Relaxed crystal structures

MnGeF6 (Fm-3m), relaxed in r2SCAN+U+rVV10:
{"group": "Fm-3m", "cell": {"a": 7.779}, "sites": [["Mn", "4a", 0, 0, 0], ["Ge", "4b", 0.5, 0.5, 0.5], ["F", "24e", 0.2692, 0, 0]]}

NaMnF4 (P21/c), relaxed in r2SCAN+U+rVV10:
{"group": "P2_1/c", "cell": {"a": 5.694, "b": 4.875, "c": 5.759, "beta": 108.7}, "sites": [["Mn", "2a", 0, 0, 0], ["Na", "2d", 0.5, 0, 0.5], ["F", "4e", 0.8747, 0.2681, 0.163], ["F", "4e", 0.3074, 0.1562, 0.1145]]}

CsMnF4 (Pbam), relaxed in r2SCAN+U+rVV10:
{"group": "Pbam", "cell": {"a": 5.513, "b": 5.602, "c": 6.308}, "sites": [["Cs", "2a", 0, 0, 0], ["Mn", "2d", 0, 0.5, 0.5], ["F", "4f", 0, 0.5, 0.2097], ["F", "4h", 0.2137, 0.1813, 0.5]]}

Cs2MnF5 (P4/mmm), relaxed in r2SCAN+U+rVV10:
{"group": "P4/mmm", "cell": {"a": 6.286, "c": 4.249}, "sites": [["Mn", "1a", 0, 0, 0], ["Cs", "2e", 0, 0.5, 0.5], ["F", "1b", 0, 0, 0.5], ["F", "4j", 0.2097, 0.2097, 0]]}

Cs2MnF5 (C2), relaxed in r2SCAN+U+rVV10:
{"group": "C2", "cell": {"a": 14.21, "b": 6.097, "c": 7.716, "beta": 118.55}, "sites": [["Mn", "4c", 0.1865, 0, 0.7872], ["Cs", "4c", 0.474, -0.0095, 0.2372], ["Cs", "4c", 0.1717, -0.0055, 0.2837], ["F", "4c", 0.2461, 0.2125, 0.9894], ["F", "4c", 0.1339, 0.7778, 0.6017], ["F", "4c", 0.1323, 0.2399, 0.5815], ["F", "4c", 0.3174, 0.9895, 0.7833], ["F", "4c", 0.0685, 0.9864, 0.8295]]}

Cs3Mn2F9 (C2), relaxed in r2SCAN+U+rVV10:
{"group": "C2", "cell": {"a": 10.352, "b": 6.328, "c": 7.77, "beta": 92.38}, "sites": [["Mn", "4c", 0.159, 0, 0.1534], ["Cs", "2a", 0, 0.4883, 0], ["Cs", "4c", 0.1733, 0.9967, 0.6367], ["F", "2a", 0, 0.9845, 0], ["F", "4c", 0.2333, 0.1929, 0.0052], ["F", "4c", 0.3107, 0.9829, 0.2817], ["F", "4c", 0.0918, 0.7875, 0.2791], ["F", "4c", 0.0838, 0.2181, 0.2966]]}

Cs3Mn2F9 (C2), relaxed in r2SCAN+U+rVV10:
{"group": "C2", "cell": {"a": 10.373, "b": 6.329, "c": 7.976, "beta": 112.69}, "sites": [["Mn", "4c", 0.8991, 0, 0.1701], ["Cs", "2a", 0, 0.4898, 0], ["Cs", "4c", 0.7031, 0.9889, 0.6211], ["F", "2a", 0, 0.9813, 0], ["F", "4c", 0.7732, 0.1896, 0.0131], ["F", "4c", 0.7856, 0.9753, 0.2967], ["F", "4c", 0.0078, 0.7824, 0.2963], ["F", "4c", 0.0249, 0.2244, 0.3082]]}

Fr3Mn2F9 (C2), relaxed in r2SCAN+U+rVV10:
{"group": "C2", "cell": {"a": 10.564, "b": 6.547, "c": 8.027, "beta": 111.84}, "sites": [["Mn", "4c", 0.9032, 0, 0.1727], ["Fr", "2a", 0, 0.4895, 0], ["Fr", "4c", 0.7028, 0.987, 0.6226], ["F", "2a", 0, 0.9799, 0], ["F", "4c", 0.7803, 0.18, 0.0182], ["F", "4c", 0.7886, 0.9687, 0.2946], ["F", "4c", 0.0083, 0.7882, 0.2953], ["F", "4c", 0.0255, 0.2164, 0.3082]]}
